Relaxed structures from a DFT study of SiH2(NMe2)2 adsorbed on Ir(111), with a quarter layer of O in fcc hollows (2×2)

They can include metastable forms and reference structures, such as a clean host or a free molecule. Learned potentials proposed many of the starting structures, and made any amorphous part.

A slab (C4H14Ir64N2O4Si), relaxed in r2SCAN+rVV10 with the first 32 atoms held:
89
Lattice="10.8437 0 0 -5.4218 9.3909 0 0 0 29" pbc="T T F"
Ir 0 1.565 5
Ir 2.711 1.565 5
Ir 5.422 1.565 5
Ir 8.133 1.565 5
Ir -1.355 3.913 5
Ir 1.355 3.913 5
Ir 4.066 3.913 5
Ir 6.777 3.913 5
Ir -2.711 6.261 5
Ir 0 6.261 5
Ir 2.711 6.261 5
Ir 5.422 6.261 5
Ir -4.066 8.608 5
Ir -1.355 8.608 5
Ir 1.355 8.608 5
Ir 4.066 8.608 5
Ir 1.355 0.783 7.213
Ir 4.066 0.783 7.213
Ir 6.777 0.783 7.213
Ir 9.488 0.783 7.213
Ir 0 3.13 7.213
Ir 2.711 3.13 7.213
Ir 5.422 3.13 7.213
Ir 8.133 3.13 7.213
Ir -1.355 5.478 7.213
Ir 1.355 5.478 7.213
Ir 4.066 5.478 7.213
Ir 6.777 5.478 7.213
Ir -2.711 7.826 7.213
Ir 0 7.826 7.213
Ir 2.711 7.826 7.213
Ir 5.422 7.826 7.213
Ir 1.36 2.346 9.403
Ir 4.074 2.347 9.385
Ir 6.782 2.342 9.402
Ir -1.353 2.351 9.382
Ir -2.703 4.691 9.38
Ir 0 4.693 9.383
Ir 2.718 4.694 9.38
Ir 5.422 4.691 9.382
Ir -4.062 7.044 9.382
Ir -1.349 7.043 9.4
Ir 1.358 7.049 9.398
Ir 4.067 7.043 9.399
Ir -5.415 9.386 9.377
Ir -2.707 9.386 9.383
Ir 0.012 9.384 9.395
Ir 2.709 9.387 9.392
Ir 0.051 1.593 11.635
Ir 2.647 1.6 11.635
Ir 5.473 1.611 11.625
Ir 8.084 1.61 11.625
Ir 1.355 3.848 11.634
Ir -1.353 3.913 11.561
Ir 4.067 3.913 11.562
Ir 6.777 3.858 11.633
Ir -2.663 6.289 11.632
Ir -0.067 6.29 11.628
Ir 2.775 6.282 11.62
Ir 5.374 6.288 11.627
Ir -1.364 8.537 11.631
Ir -4.064 8.608 11.558
Ir 1.37 8.606 11.639
Ir 4.083 8.553 11.608
O 4.057 0.781 12.837
O 1.346 5.483 12.842
O 9.481 0.784 12.86
O 6.779 5.479 12.859
H 1.447 8.755 13.305
H 5.035 7.01 14.362
H 6.411 2.016 14.515
H 3.457 5.231 14.605
H 4.581 8.68 14.701
Si 1.749 8.214 14.845
H 5.248 0.735 14.868
N 3.092 7.242 15.126
H 0.495 7.475 15.063
C 4.486 7.656 15.058
C 6.112 1.271 15.265
H 8.871 1.643 15.367
H 1.905 5.52 15.401
C 2.953 5.814 15.386
N 7.2 0.353 15.573
H 4.958 7.57 16.044
C 8.37 1.019 16.118
H 5.807 1.795 16.176
H 3.407 5.569 16.353
H 9.08 0.293 16.506
H 8.056 1.663 16.945

A slab (C4H14Ir64N2O4Si), relaxed in r2SCAN+rVV10 with the first 32 atoms held:
89
Lattice="10.8437 0 0 -5.4218 9.3909 0 0 0 29" pbc="T T F"
Ir 0 1.565 5
Ir 2.711 1.565 5
Ir 5.422 1.565 5
Ir 8.133 1.565 5
Ir -1.355 3.913 5
Ir 1.355 3.913 5
Ir 4.066 3.913 5
Ir 6.777 3.913 5
Ir -2.711 6.261 5
Ir 0 6.261 5
Ir 2.711 6.261 5
Ir 5.422 6.261 5
Ir -4.066 8.608 5
Ir -1.355 8.608 5
Ir 1.355 8.608 5
Ir 4.066 8.608 5
Ir 1.355 0.783 7.213
Ir 4.066 0.783 7.213
Ir 6.777 0.783 7.213
Ir 9.488 0.783 7.213
Ir 0 3.13 7.213
Ir 2.711 3.13 7.213
Ir 5.422 3.13 7.213
Ir 8.133 3.13 7.213
Ir -1.355 5.478 7.213
Ir 1.355 5.478 7.213
Ir 4.066 5.478 7.213
Ir 6.777 5.478 7.213
Ir -2.711 7.826 7.213
Ir 0 7.826 7.213
Ir 2.711 7.826 7.213
Ir 5.422 7.826 7.213
Ir -1.327 2.333 9.434
Ir 1.354 2.339 9.435
Ir 4.065 2.351 9.367
Ir 6.782 2.352 9.381
Ir -2.698 4.698 9.381
Ir -0.003 4.691 9.377
Ir 2.718 4.694 9.368
Ir 5.428 4.699 9.37
Ir -1.359 7.048 9.418
Ir 1.355 7.048 9.378
Ir 4.078 7.037 9.384
Ir -4.059 7.052 9.392
Ir -5.409 9.384 9.419
Ir -2.72 9.387 9.385
Ir 0 9.384 9.374
Ir 2.723 9.388 9.383
Ir 4.077 3.928 11.548
Ir 1.357 8.616 11.547
Ir 2.724 1.608 11.578
Ir 5.473 1.62 11.618
Ir 7.999 1.648 11.603
Ir -1.347 3.925 11.566
Ir 1.381 3.915 11.6
Ir 6.771 3.868 11.625
Ir -2.657 6.256 11.649
Ir -0.015 6.276 11.625
Ir 2.747 6.279 11.626
Ir 5.371 6.285 11.625
Ir 4.043 8.472 11.595
Ir -1.315 8.574 11.638
Ir 0.136 1.675 11.84
Ir -4.097 8.642 11.767
O 9.368 0.747 12.682
H -2.791 7.842 12.675
O 4.133 0.829 12.866
O 6.744 5.445 12.872
O 1.379 5.495 12.897
Si -4.64 9.117 14.005
N 0.567 1.565 14.083
H 2.647 2.048 14.064
H 1.565 3.391 14.46
H 4.884 8.628 14.465
H 9.354 1.495 14.645
C 1.735 2.32 14.589
H -0.725 3.099 14.726
C -0.583 2.029 14.899
H -1.622 7.96 14.855
H 3.543 0.309 14.978
N -3.619 8.54 15.275
H -3.481 6.424 15.402
C -2.185 8.742 15.387
H 1.859 2.098 15.654
H 5.769 7.097 15.782
C -4.003 7.265 15.877
H -0.352 1.864 15.956
H -1.894 8.7 16.443
H -3.745 7.272 16.942

A slab (C4H14Ir64N2O4Si), relaxed in r2SCAN+rVV10 with the first 32 atoms held:
89
Lattice="10.8437 0 0 -5.4218 9.3909 0 0 0 29" pbc="T T F"
Ir 0 1.565 5
Ir 2.711 1.565 5
Ir 5.422 1.565 5
Ir 8.133 1.565 5
Ir -1.355 3.913 5
Ir 1.355 3.913 5
Ir 4.066 3.913 5
Ir 6.777 3.913 5
Ir -2.711 6.261 5
Ir 0 6.261 5
Ir 2.711 6.261 5
Ir 5.422 6.261 5
Ir -4.066 8.608 5
Ir -1.355 8.608 5
Ir 1.355 8.608 5
Ir 4.066 8.608 5
Ir 1.355 0.783 7.213
Ir 4.066 0.783 7.213
Ir 6.777 0.783 7.213
Ir 9.488 0.783 7.213
Ir 0 3.13 7.213
Ir 2.711 3.13 7.213
Ir 5.422 3.13 7.213
Ir 8.133 3.13 7.213
Ir -1.355 5.478 7.213
Ir 1.355 5.478 7.213
Ir 4.066 5.478 7.213
Ir 6.777 5.478 7.213
Ir -2.711 7.826 7.213
Ir 0 7.826 7.213
Ir 2.711 7.826 7.213
Ir 5.422 7.826 7.213
Ir -1.352 2.35 9.389
Ir 1.36 2.346 9.395
Ir 6.781 2.347 9.403
Ir 4.071 2.351 9.391
Ir -2.7 4.688 9.39
Ir 0.001 4.691 9.386
Ir 2.719 4.692 9.381
Ir 5.421 4.69 9.397
Ir -4.062 7.044 9.38
Ir -1.352 7.04 9.4
Ir 1.359 7.048 9.379
Ir 4.073 7.04 9.399
Ir -5.414 9.385 9.377
Ir -2.711 9.384 9.378
Ir 0.008 9.389 9.379
Ir 2.711 9.387 9.381
Ir 0.06 1.584 11.617
Ir 2.654 1.589 11.622
Ir 5.482 1.589 11.63
Ir 8.077 1.594 11.633
Ir 1.354 3.834 11.614
Ir 6.783 3.848 11.634
Ir -1.343 3.915 11.594
Ir 4.063 3.909 11.601
Ir -2.658 6.297 11.635
Ir -0.063 6.309 11.625
Ir 2.769 6.308 11.618
Ir 5.368 6.297 11.633
Ir -1.357 8.55 11.632
Ir 4.07 8.547 11.631
Ir -4.065 8.607 11.559
Ir 1.358 8.608 11.558
O 9.492 0.78 12.849
O 1.351 5.479 12.818
O 4.06 0.783 12.851
O 6.774 5.477 12.851
H 3.975 3.77 13.475
H -0.999 4.018 13.613
H 2.809 4.86 14.329
H 1.136 1.394 14.518
H -1.093 2.447 14.467
C 3.589 4.136 14.542
C -0.904 3.504 14.644
H 4.492 4.611 14.939
H 4.731 1.697 14.968
H 0.47 5.836 15.061
N 0.367 3.74 15.24
H -1.721 3.942 15.227
N 3.152 3.057 15.318
Si 1.514 2.474 15.463
C 4.221 2.189 15.803
C 0.527 5.059 15.831
H 1.496 5.138 16.325
H 4.95 2.774 16.372
H 3.811 1.418 16.456
H -0.255 5.247 16.576
H 1.508 1.92 16.847

A slab (C4H14Ir64N2O4Si), relaxed in r2SCAN+rVV10 with the first 32 atoms held:
89
Lattice="10.8437 0 0 -5.4218 9.3909 0 0 0 29" pbc="T T F"
Ir 0 1.565 5
Ir 2.711 1.565 5
Ir 5.422 1.565 5
Ir 8.133 1.565 5
Ir -1.355 3.913 5
Ir 1.355 3.913 5
Ir 4.066 3.913 5
Ir 6.777 3.913 5
Ir -2.711 6.261 5
Ir 0 6.261 5
Ir 2.711 6.261 5
Ir 5.422 6.261 5
Ir -4.066 8.608 5
Ir -1.355 8.608 5
Ir 1.355 8.608 5
Ir 4.066 8.608 5
Ir 1.355 0.783 7.213
Ir 4.066 0.783 7.213
Ir 6.777 0.783 7.213
Ir 9.488 0.783 7.213
Ir 0 3.13 7.213
Ir 2.711 3.13 7.213
Ir 5.422 3.13 7.213
Ir 8.133 3.13 7.213
Ir -1.355 5.478 7.213
Ir 1.355 5.478 7.213
Ir 4.066 5.478 7.213
Ir 6.777 5.478 7.213
Ir -2.711 7.826 7.213
Ir 0 7.826 7.213
Ir 2.711 7.826 7.213
Ir 5.422 7.826 7.213
Ir 4.091 2.343 9.414
Ir 6.785 2.345 9.429
Ir 9.486 2.346 9.376
Ir 1.351 2.351 9.401
Ir -2.708 4.689 9.367
Ir 0.003 4.695 9.37
Ir 2.717 4.699 9.38
Ir 5.422 4.694 9.379
Ir -4.066 7.041 9.381
Ir -1.349 7.027 9.416
Ir 4.063 7.044 9.425
Ir 1.357 7.05 9.393
Ir -2.694 9.379 9.402
Ir 0.013 9.389 9.42
Ir 2.703 9.386 9.388
Ir 5.418 9.385 9.377
Ir 2.683 1.58 11.543
Ir 0.042 1.601 11.621
Ir 8.141 1.599 11.597
Ir -1.357 3.914 11.557
Ir 1.345 3.866 11.623
Ir 4.063 3.898 11.557
Ir 6.789 3.908 11.597
Ir -0.031 6.24 11.614
Ir -2.692 6.256 11.616
Ir 5.407 6.272 11.631
Ir -4.051 8.626 11.552
Ir -1.409 8.594 11.577
Ir 4.105 8.58 11.642
Ir 5.413 1.609 11.669
Ir 2.753 6.24 11.652
Ir 1.31 8.637 11.712
H 2.607 7.868 12.651
O 9.532 0.813 12.903
O 1.345 5.435 12.908
O 6.777 5.481 12.919
Si 0.386 9.014 13.787
N 5.446 1.416 13.873
O -1.224 8.478 13.907
H -1.339 7.517 13.954
H 3.331 1.317 14.074
H 7.51 1.856 14.155
H 4.06 2.899 14.427
H 6.414 3.229 14.378
C 4.185 1.817 14.532
C 6.538 2.158 14.547
H 3.079 9.068 14.63
H 2.972 7.401 15.212
N 1.142 8.473 15.223
C 2.589 8.421 15.357
H 4.227 1.555 15.595
H 6.503 1.942 15.62
H 0.703 6.61 16.132
C 0.466 7.677 16.234
H -0.614 7.802 16.174
H 2.883 8.756 16.359
H 0.783 7.997 17.233

A slab (C4H14Ir64N2O4Si), relaxed in rev-vdW-DF2 with the first 32 atoms held:
89
Lattice="10.9141 0 0 -5.4571 9.4519 0 0 0 29.1885" pbc="T T F"
Ir 0 1.575 5.033
Ir 2.729 1.575 5.033
Ir 5.457 1.575 5.033
Ir 8.186 1.575 5.033
Ir -1.364 3.938 5.033
Ir 1.364 3.938 5.033
Ir 4.092 3.938 5.033
Ir 6.821 3.938 5.033
Ir -2.729 6.302 5.033
Ir 0 6.302 5.033
Ir 2.729 6.302 5.033
Ir 5.457 6.302 5.033
Ir -4.092 8.664 5.033
Ir -1.364 8.664 5.033
Ir 1.364 8.664 5.033
Ir 4.092 8.664 5.033
Ir 1.364 0.788 7.26
Ir 4.092 0.788 7.26
Ir 6.821 0.788 7.26
Ir 9.55 0.788 7.26
Ir 0 3.15 7.26
Ir 2.729 3.15 7.26
Ir 5.457 3.15 7.26
Ir 8.186 3.15 7.26
Ir -1.364 5.514 7.26
Ir 1.364 5.514 7.26
Ir 4.092 5.514 7.26
Ir 6.821 5.514 7.26
Ir -2.729 7.877 7.26
Ir 0 7.877 7.26
Ir 2.729 7.877 7.26
Ir 5.457 7.877 7.26
Ir -1.362 2.365 9.444
Ir 4.099 2.362 9.446
Ir -2.723 4.723 9.442
Ir 0 4.724 9.444
Ir 2.734 4.725 9.441
Ir 5.458 4.723 9.444
Ir -4.09 7.089 9.444
Ir -5.452 9.448 9.439
Ir -2.725 9.448 9.445
Ir 1.368 2.361 9.471
Ir 6.825 2.358 9.469
Ir -1.359 7.088 9.468
Ir 1.366 7.096 9.46
Ir 4.093 7.089 9.467
Ir 0.011 9.445 9.456
Ir 2.726 9.448 9.453
Ir -1.362 3.938 11.636
Ir 4.093 3.938 11.637
Ir -4.091 8.664 11.633
Ir 0.047 1.601 11.708
Ir 2.673 1.607 11.709
Ir 5.502 1.618 11.695
Ir 8.142 1.617 11.697
Ir 1.364 3.88 11.707
Ir 6.821 3.888 11.706
Ir -2.684 6.328 11.706
Ir -0.061 6.327 11.701
Ir 2.786 6.319 11.693
Ir 5.412 6.327 11.703
Ir -1.373 8.6 11.703
Ir 4.109 8.614 11.681
Ir 1.376 8.664 11.706
O 4.086 0.784 12.936
O 1.356 5.519 12.938
O 9.544 0.788 12.954
O 6.823 5.514 12.951
H 1.497 8.774 13.402
H 4.823 6.951 14.526
H 6.412 2.158 14.615
H 4.484 8.667 14.832
H 3.152 5.271 14.926
H 5.208 0.913 15.025
Si 1.628 8.378 15.012
H 0.316 7.726 15.23
C 4.334 7.653 15.226
C 6.105 1.433 15.393
H 8.892 1.717 15.423
N 2.916 7.333 15.353
N 7.173 0.485 15.699
H 1.606 5.703 15.695
C 2.68 5.927 15.677
C 8.382 1.123 16.203
H 4.84 7.566 16.206
H 5.838 1.992 16.306
H 9.082 0.375 16.595
H 3.108 5.693 16.669
H 8.109 1.8 17.03

A slab (C4H14Ir64N2O4Si), relaxed in vdW-DF2 with the first 32 atoms held:
89
Lattice="11.2731 0 0 -5.6365 9.7628 0 0 0 30.1484" pbc="T T F"
Ir 0 1.627 5.198
Ir 2.818 1.627 5.198
Ir 5.637 1.627 5.198
Ir 8.455 1.627 5.198
Ir -1.409 4.068 5.198
Ir 1.409 4.068 5.198
Ir 4.227 4.068 5.198
Ir 7.045 4.068 5.198
Ir -2.818 6.509 5.198
Ir 0 6.509 5.198
Ir 2.818 6.509 5.198
Ir 5.637 6.509 5.198
Ir -4.227 8.949 5.198
Ir -1.409 8.949 5.198
Ir 1.409 8.949 5.198
Ir 4.227 8.949 5.198
Ir 1.409 0.814 7.499
Ir 4.227 0.814 7.499
Ir 7.045 0.814 7.499
Ir 9.864 0.814 7.499
Ir 0 3.254 7.499
Ir 2.818 3.254 7.499
Ir 5.637 3.254 7.499
Ir 8.455 3.254 7.499
Ir -1.409 5.695 7.499
Ir 1.409 5.695 7.499
Ir 4.227 5.695 7.499
Ir 7.045 5.695 7.499
Ir -2.818 8.136 7.499
Ir 0 8.136 7.499
Ir 2.818 8.136 7.499
Ir 5.637 8.136 7.499
Ir -1.408 2.442 9.744
Ir 4.232 2.439 9.747
Ir -2.81 4.877 9.74
Ir 0 4.881 9.745
Ir 2.825 4.88 9.74
Ir 5.637 4.879 9.743
Ir -4.225 7.322 9.743
Ir -5.63 9.758 9.738
Ir -2.815 9.76 9.746
Ir 1.41 2.441 9.774
Ir 7.047 2.438 9.767
Ir -1.406 7.323 9.769
Ir 1.409 7.33 9.766
Ir 4.224 7.324 9.764
Ir 0.012 9.756 9.758
Ir 2.814 9.76 9.759
Ir -1.405 4.066 12.007
Ir 4.228 4.067 12.005
Ir -4.224 8.949 12.004
Ir 0.086 1.677 12.119
Ir 2.713 1.686 12.116
Ir 5.727 1.699 12.096
Ir 8.364 1.701 12.102
Ir 1.407 3.961 12.116
Ir 7.046 3.98 12.112
Ir -2.741 6.552 12.113
Ir -0.11 6.555 12.106
Ir 2.922 6.552 12.094
Ir 5.552 6.559 12.111
Ir -1.425 8.833 12.105
Ir 4.247 8.848 12.085
Ir 1.418 8.95 12.09
O 4.225 0.811 13.242
O 9.855 0.811 13.269
O 1.407 5.703 13.252
O 7.041 5.697 13.286
H 1.502 8.998 13.855
H 6.257 2.295 15.13
H 4.598 7.194 15.159
H 4.344 8.929 15.343
Si 1.456 8.808 15.48
H 5.143 1.008 15.606
H 8.815 1.926 15.642
H 2.797 5.623 15.574
H 0.124 8.226 15.685
C 4.144 7.96 15.797
C 6.035 1.556 15.909
N 2.691 7.72 15.93
N 7.175 0.635 16.124
H 1.298 6.166 16.339
C 2.376 6.322 16.304
C 8.418 1.347 16.485
H 9.179 0.646 16.819
H 5.824 2.089 16.843
H 4.63 7.919 16.78
H 8.204 2.036 17.308
H 2.795 6.099 17.292

A slab (C4H14Ir64N2O4Si), relaxed in rev-vdW-DF2 with the first 32 atoms held:
89
Lattice="10.9141 0 0 -5.4571 9.4519 0 0 0 29.1885" pbc="T T F"
Ir 0 1.575 5.033
Ir 2.729 1.575 5.033
Ir 5.457 1.575 5.033
Ir 8.186 1.575 5.033
Ir -1.364 3.938 5.033
Ir 1.364 3.938 5.033
Ir 4.092 3.938 5.033
Ir 6.821 3.938 5.033
Ir -2.729 6.302 5.033
Ir 0 6.302 5.033
Ir 2.729 6.302 5.033
Ir 5.457 6.302 5.033
Ir -4.092 8.664 5.033
Ir -1.364 8.664 5.033
Ir 1.364 8.664 5.033
Ir 4.092 8.664 5.033
Ir 1.364 0.788 7.26
Ir 4.092 0.788 7.26
Ir 6.821 0.788 7.26
Ir 9.55 0.788 7.26
Ir 0 3.15 7.26
Ir 2.729 3.15 7.26
Ir 5.457 3.15 7.26
Ir 8.186 3.15 7.26
Ir -1.364 5.514 7.26
Ir 1.364 5.514 7.26
Ir 4.092 5.514 7.26
Ir 6.821 5.514 7.26
Ir -2.729 7.877 7.26
Ir 0 7.877 7.26
Ir 2.729 7.877 7.26
Ir 5.457 7.877 7.26
Ir 9.547 2.361 9.438
Ir 0.003 4.726 9.433
Ir 2.733 4.729 9.441
Ir 5.456 4.725 9.441
Ir 8.186 4.721 9.431
Ir 6.82 7.087 9.443
Ir 5.453 9.447 9.438
Ir 5.469 -0.001 9.48
Ir 1.358 2.368 9.464
Ir 4.117 2.357 9.474
Ir 6.828 2.36 9.495
Ir -1.358 7.073 9.479
Ir 1.365 7.096 9.455
Ir 4.09 7.09 9.49
Ir -2.712 9.441 9.458
Ir 2.72 9.447 9.451
Ir 2.702 1.588 11.618
Ir -1.366 3.94 11.631
Ir 4.088 3.923 11.631
Ir -4.077 8.683 11.626
Ir -1.418 8.653 11.647
Ir 0.04 1.61 11.694
Ir 5.446 1.619 11.747
Ir 8.194 1.608 11.67
Ir 1.354 3.893 11.696
Ir 6.831 3.934 11.67
Ir -2.71 6.299 11.69
Ir -0.031 6.281 11.688
Ir 2.769 6.279 11.722
Ir 5.443 6.312 11.704
Ir 4.132 8.639 11.712
Ir 1.315 8.694 11.783
H 2.627 7.921 12.728
O 9.595 0.819 12.99
O 1.353 5.47 12.996
O 6.82 5.518 13.004
Si 0.397 9.059 13.884
N 5.482 1.413 13.971
H -1.326 7.536 14.017
O -1.219 8.51 14.028
H 3.357 1.293 14.174
H 7.552 1.886 14.236
H 4.077 2.891 14.535
H 6.428 3.246 14.493
C 4.213 1.803 14.636
C 6.573 2.166 14.646
H 3.1 9.21 14.736
H 3.055 7.516 15.289
N 1.178 8.526 15.325
C 2.631 8.526 15.455
H 4.259 1.536 15.706
H 6.553 1.935 15.725
H 0.81 6.597 16.152
H -0.559 7.748 16.253
C 0.533 7.658 16.303
H 2.916 8.852 16.471
H 0.847 7.947 17.322

A slab (C4H14Ir64N2O4Si), relaxed in vdW-DF2 with the first 32 atoms held:
89
Lattice="11.2731 0 0 -5.6365 9.7628 0 0 0 30.1484" pbc="T T F"
Ir 0 1.627 5.198
Ir 2.818 1.627 5.198
Ir 5.637 1.627 5.198
Ir 8.455 1.627 5.198
Ir -1.409 4.068 5.198
Ir 1.409 4.068 5.198
Ir 4.227 4.068 5.198
Ir 7.045 4.068 5.198
Ir -2.818 6.509 5.198
Ir 0 6.509 5.198
Ir 2.818 6.509 5.198
Ir 5.637 6.509 5.198
Ir -4.227 8.949 5.198
Ir -1.409 8.949 5.198
Ir 1.409 8.949 5.198
Ir 4.227 8.949 5.198
Ir 1.409 0.814 7.499
Ir 4.227 0.814 7.499
Ir 7.045 0.814 7.499
Ir 9.864 0.814 7.499
Ir 0 3.254 7.499
Ir 2.818 3.254 7.499
Ir 5.637 3.254 7.499
Ir 8.455 3.254 7.499
Ir -1.409 5.695 7.499
Ir 1.409 5.695 7.499
Ir 4.227 5.695 7.499
Ir 7.045 5.695 7.499
Ir -2.818 8.136 7.499
Ir 0 8.136 7.499
Ir 2.818 8.136 7.499
Ir 5.637 8.136 7.499
Ir 9.855 2.437 9.742
Ir 0.004 4.885 9.737
Ir 2.826 4.888 9.747
Ir 5.636 4.881 9.739
Ir 8.458 4.874 9.732
Ir 7.041 7.319 9.742
Ir -2.807 9.757 9.748
Ir 5.626 9.756 9.745
Ir 4.26 2.434 9.786
Ir 7.047 2.434 9.799
Ir 1.396 2.452 9.762
Ir -1.403 7.304 9.77
Ir 1.413 7.33 9.76
Ir 4.219 7.326 9.788
Ir 0.025 9.757 9.777
Ir 2.806 9.757 9.759
Ir 2.794 1.635 11.991
Ir -1.403 4.07 12.004
Ir 4.225 4.051 12.005
Ir -1.461 8.931 11.987
Ir -4.2 8.975 11.999
Ir 0.102 1.694 12.103
Ir 8.408 1.696 12.067
Ir 1.409 3.974 12.104
Ir 7.062 4.029 12.066
Ir -2.76 6.534 12.101
Ir -0.083 6.525 12.084
Ir 2.9 6.506 12.137
Ir 5.582 6.544 12.112
Ir 4.273 8.875 12.124
Ir 5.624 1.673 12.167
Ir 1.311 8.999 12.275
H 2.664 8.212 13.137
O 9.911 0.854 13.287
O 1.393 5.656 13.319
O 7.038 5.706 13.339
N 5.692 1.429 14.521
Si 0.522 9.38 14.495
H -1.128 7.787 14.618
H 3.572 1.163 14.742
H 7.707 2.138 14.751
O -0.987 8.716 14.865
H 6.457 3.359 15.017
H 4.166 2.809 15.06
C 4.374 1.745 15.185
C 6.722 2.313 15.175
H 8.886 0.324 15.257
H 3.568 8.394 15.633
N 1.526 8.99 15.869
C 2.974 9.274 15.922
H 6.75 2.101 16.248
H 4.438 1.51 16.253
H 1.64 6.929 16.448
H 0.096 7.733 16.817
C 1.174 7.87 16.773
H 3.255 9.549 16.945
H 1.535 8.096 17.781
